Relaxed structures: Fm-3m Ag(100) on Fm-3m PaAs(100)

2 cells of Ag(100) on 1 of PaAs(100), with [010] along [011]; the film is strained by −0.1% and −0.1% in the plane and +0.1% along its normal. The learned potential PET-MAD placed the film on the substrate, for up to three pairs of terminations. DFT then relaxed up to 6 Å on each side of the interface, with the rest of the substrate held and the rest of the film rigid, and the same atoms of each slab alone.

The interface (Ag12As4Pa4), relaxed in r2SCAN+rVV10:
20
Lattice="4.0782 0 0 0 4.0782 0 0 0 34.56" pbc="T T F"
As 0.005 4.049 6.583
Pa 2.049 2.017 6.953
Pa 0.011 0 9.584
As 2.045 2.04 9.693
As 0.01 0.007 12.448
Pa 2.05 2.046 12.544
Pa 0.012 0.017 15.287
As 2.051 2.055 15.531
Ag 2.056 0.042 17.87
Ag 0.017 2.081 17.871
Ag 0.018 0.042 19.892
Ag 2.057 2.082 19.946
Ag 2.057 0.044 21.947
Ag 0.018 2.083 21.947
Ag 0.019 0.044 23.988
Ag 2.058 2.083 23.988
Ag 2.055 0.043 26.037
Ag 0.016 2.082 26.037
Ag 0.015 0.044 28.048
Ag 2.054 2.083 28.048

The strained slab of Fm-3m Ag(100) alone (Ag12), relaxed in r2SCAN+rVV10:
12
Lattice="4.0782 0 0 0 4.0782 0 0 0 24" pbc="T T F"
Ag 2.06 0.051 6.939
Ag 0.021 2.09 6.939
Ag 0.022 0.051 8.953
Ag 2.061 2.09 8.953
Ag 2.062 0.05 10.981
Ag 0.022 2.09 10.981
Ag 0.023 0.05 13.019
Ag 2.062 2.089 13.019
Ag 2.059 0.049 15.068
Ag 0.02 2.088 15.068
Ag 0.02 0.05 17.079
Ag 2.059 2.089 17.079
